Relaxed structures from a DFT study of gaseous GaEt3; name: triethylgallium (TEGa)

They can include metastable forms and fragments. An ion may have rearranged or come apart. Learned potentials proposed many of the starting structures.

The neutral form of GaEt3 (6 C, 1 Ga and 15 H atoms, singlet), relaxed in ωB97X-D3(BJ):
22
pbc="F F F"
Ga -0.007 -0.015 0.006
C 2.688 -1.218 0.302
C 1.527 -1.055 -0.685
H 3.102 -0.241 0.604
H 2.366 -1.722 1.227
H 3.521 -1.808 -0.118
H 1.147 -2.042 -1.006
H 1.872 -0.575 -1.619
C -1.213 1.495 2.257
C 0.02 0.676 1.859
H -1.165 1.855 3.298
H -2.14 0.905 2.159
H -1.336 2.38 1.611
H 0.148 -0.188 2.538
H 0.942 1.27 1.99
C -1.449 -0.226 -2.578
C -1.574 0.324 -1.152
H -1.292 -1.317 -2.579
H -2.345 -0.025 -3.19
H -0.588 0.215 -3.107
H -2.462 -0.101 -0.649
H -1.76 1.413 -1.168

The cation of GaEt3 (6 C, 1 Ga and 15 H atoms, charge +1, doublet), relaxed in ωB97X-D3(BJ):
22
pbc="F F F"
Ga -0.162 0.22 0.833
C -1.267 -2.512 0.807
C -0.697 -1.421 1.721
H -2.158 -2.17 0.256
H -0.528 -2.868 0.073
H -1.572 -3.385 1.403
H -1.434 -1.11 2.481
H 0.187 -1.784 2.273
C 0.189 -0.486 -1.991
C 1.166 -0.546 -0.866
H -0.664 -1.17 -1.86
H -0.169 0.534 -2.2
H 0.712 -0.825 -2.91
H 1.936 0.234 -0.795
H 1.443 -1.528 -0.462
C 0.95 2.803 -0.14
C -0.209 2.146 0.616
H 1.006 2.464 -1.186
H 1.922 2.604 0.337
H 0.819 3.895 -0.165
H -0.292 2.543 1.643
H -1.179 2.363 0.132

The anion of GaEt3 (6 C, 1 Ga and 15 H atoms, charge -1, doublet), relaxed in ωB97X-D3(BJ):
22
pbc="F F F"
Ga -0.314 -0.411 0.239
C 2.395 -1.677 0.591
C 1.412 -1.219 -0.491
H 2.659 -0.845 1.267
H 1.944 -2.461 1.226
H 3.346 -2.086 0.193
H 1.182 -2.055 -1.175
H 1.885 -0.433 -1.117
C -1.07 1.843 2.089
C 0.13 1.002 1.643
H -0.82 2.631 2.828
H -1.85 1.206 2.543
H -1.545 2.347 1.228
H 0.609 0.529 2.519
H 0.901 1.661 1.191
C -1.554 -0.464 -2.505
C -1.366 0.445 -1.287
H -2.114 -1.377 -2.232
H -2.098 0.014 -3.345
H -0.581 -0.804 -2.902
H -2.347 0.798 -0.92
H -0.803 1.355 -1.582
